Relaxed surfaces of Cs2Mg15H32 (C2/m)

Miller indices refer to the conventional cell with roughly a = 6.3 Å, b = 6.3 Å, c = 28.3 Å, beta = 93.6°. A slab's termination, or an adsorbate's site, needn't be the most stable one. Unless it was free, the lattice is the bulk crystal's, which may come from another functional.

A (021) slab (8 Cs, 128 H and 60 Mg atoms), relaxed in r2SCAN+rVV10 with the first 90 atoms held:
196
Lattice="6.3363 0 0 1.3162 28.5186 0 0 0 30.7005" pbc="T T F"
Mg 4.15 18.162 12.632
H 6.336 1.626 12.726
H 3.195 7.67 12.703
Mg 1.247 19.546 12.786
H 5.666 19.529 12.784
H 3.166 19.696 12.803
Mg 4.504 21.093 12.958
H 6.335 4.607 13.058
H 3.028 10.624 13.113
Mg 1.323 22.551 13.12
H 3.249 22.567 13.122
H 5.728 22.572 13.123
Mg 4.483 24.058 13.288
H 6.364 7.594 13.391
Mg 1.316 25.537 13.453
H 3.245 25.543 13.453
H 5.723 25.542 13.453
H 6.196 10.565 13.64
Mg 4.484 27.031 13.619
Mg 0 0 13.784
H 1.93 0 13.784
H 4.407 0 13.784
Mg 3.168 1.488 13.949
H 1.457 17.953 13.928
H 1.93 2.976 14.115
H 4.407 2.976 14.115
Mg 6.337 2.981 14.116
H 1.289 20.925 14.177
Mg 3.169 4.461 14.28
H 1.925 5.947 14.445
H 4.404 5.952 14.446
Mg 6.329 5.968 14.448
H 4.625 17.895 14.455
H 1.318 23.912 14.51
Mg 3.149 7.425 14.61
H 4.487 8.822 14.765
H 1.987 8.989 14.784
Mg 6.406 8.972 14.782
H 1.316 26.893 14.842
Mg 3.503 10.356 14.936
H 4.457 20.848 14.865
H 6.336 1.354 15.173
H 3.861 12.29 15.151
Cs 0.755 12.648 15.19
H 4.486 23.835 15.196
H 6.335 4.335 15.504
Cs 3.729 15.522 15.51
H 6.96 15.88 15.55
H 4.484 26.816 15.527
H 6.364 7.322 15.835
Mg 0.982 17.814 15.765
H 3.168 1.278 15.859
H 2.498 19.181 15.917
Mg 4.415 19.198 15.919
H 6.334 19.348 15.935
Mg 1.336 20.745 16.091
H 3.166 4.259 16.191
H 6.196 10.276 16.246
H 2.56 22.224 16.255
Mg 4.491 22.203 16.253
H 6.417 22.219 16.255
Mg 1.315 23.709 16.42
H 3.195 7.246 16.524
H 2.555 25.194 16.586
Mg 4.484 25.189 16.585
H 6.413 25.194 16.586
H 3.028 10.217 16.772
Mg 1.316 26.683 16.751
H 2.555 28.17 16.916
Mg 4.484 28.17 16.916
H 6.414 28.17 16.916
Mg 6.336 1.139 17.082
H 4.625 17.605 17.061
H 1.239 2.628 17.247
Mg 3.169 2.633 17.248
H 5.098 2.628 17.247
H 4.457 20.576 17.309
Mg 6.337 4.113 17.412
H 1.235 5.603 17.578
Mg 3.161 5.619 17.58
H 5.093 5.598 17.578
H 1.457 17.546 17.587
H 4.486 23.563 17.642
Mg 6.317 7.077 17.742
H 1.319 8.474 17.897
Mg 3.238 8.624 17.914
H 5.155 8.641 17.916
H 1.289 20.5 17.997
H 4.484 26.544 17.974
Mg 6.671 10.008 18.068
H 4.986 18.723 8.438
H 4.564 21.839 8.405
H 4.531 24.665 8.849
Cs 3.252 16.637 9.001
H 2.491 20.065 9.241
H 4.494 27.571 9.182
Mg 4.368 20.287 9.313
H 6.567 16.569 9.446
H 3.157 1.982 9.504
H 3.137 4.911 9.831
H 6.298 20.228 9.786
H 2.519 23.001 9.811
Mg 4.513 23.085 9.801
Mg 6.304 18.361 9.864
Mg 1.37 21.422 9.928
H 6.477 22.977 9.925
H 3.098 7.786 10.077
Mg 4.491 25.983 10.138
Mg 1.323 24.423 10.249
H 2.509 25.945 10.18
H 6.469 25.943 10.215
H 1.183 0.383 10.511
Mg 3.164 0.39 10.459
H 5.144 0.381 10.52
Mg 1.318 27.391 10.576
H 2.607 10.813 10.748
H 1.165 3.344 10.84
Mg 3.146 3.321 10.782
H 5.127 3.339 10.844
H 4.666 18.291 10.835
Mg 6.325 1.837 10.898
H 4.345 21.394 10.977
Mg 3.111 6.235 11.122
Mg 6.299 4.807 11.231
H 1.141 6.302 11.181
H 5.096 6.306 11.182
Mg 3.266 9.099 11.317
H 5.149 9.318 11.265
H 1.311 18.34 11.254
H 4.476 24.336 11.36
Mg 6.261 7.806 11.573
H 1.315 9.021 11.709
H 4.479 27.278 11.687
Cs 4.305 12.728 11.849
H 1.349 21.224 11.767
H 3.16 1.708 12.011
H 1.333 24.199 12.082
Mg 1.263 10.788 12.215
H 1.022 12.643 12.2
H 3.149 4.657 12.342
Cs 6.979 15.77 12.367
H 3.772 16.229 12.407
H 1.32 27.173 12.408
H 3.164 0.997 18.293
H 0.712 11.942 18.294
Cs 3.842 12.4 18.334
H 1.335 23.514 18.359
H 3.462 15.527 18.501
Mg 3.221 17.383 18.485
H 3.151 3.972 18.618
H 1.325 26.462 18.689
H 3.135 6.947 18.933
Cs 6.516 15.442 18.851
H 6.342 0.892 19.013
H 3.169 19.149 18.991
Mg 4.56 20.364 19.128
H 6.345 3.834 19.34
H 3.173 9.83 19.446
H 5.672 18.852 19.436
Mg 1.219 19.071 19.383
H 3.344 21.869 19.519
H 5.724 21.865 19.519
Mg 4.522 23.363 19.47
Mg 1.373 21.935 19.579
H 6.476 6.777 19.724
Mg 4.496 26.334 19.803
H 6.155 9.879 19.865
Mg 1.338 24.849 19.919
H 3.319 24.827 19.86
H 5.694 24.832 19.856
H 1.878 17.357 19.953
Mg 3.166 0.779 20.125
Mg 1.32 27.78 20.242
H 3.301 27.788 20.189
H 5.677 27.79 20.18
H 1.976 2.225 20.521
H 4.351 2.227 20.486
Mg 3.161 3.748 20.452
Mg 6.329 2.187 20.562
H 1.386 20.384 20.623
H 4.344 5.194 20.776
Mg 3.115 6.748 20.772
Mg 4.517 9.81 20.837
Mg 6.308 5.085 20.899
H 1.965 5.169 20.889
H 4.523 7.942 20.915
H 1.347 23.26 20.87
H 1.327 26.189 21.197
H 4.253 11.601 21.254
Mg 6.452 7.884 21.388
H 6.326 0.599 21.518
H 1.994 8.106 21.459
Cs 1.233 11.534 21.699
H 6.29 3.505 21.851
H 6.257 6.332 22.296
H 5.834 9.447 22.263
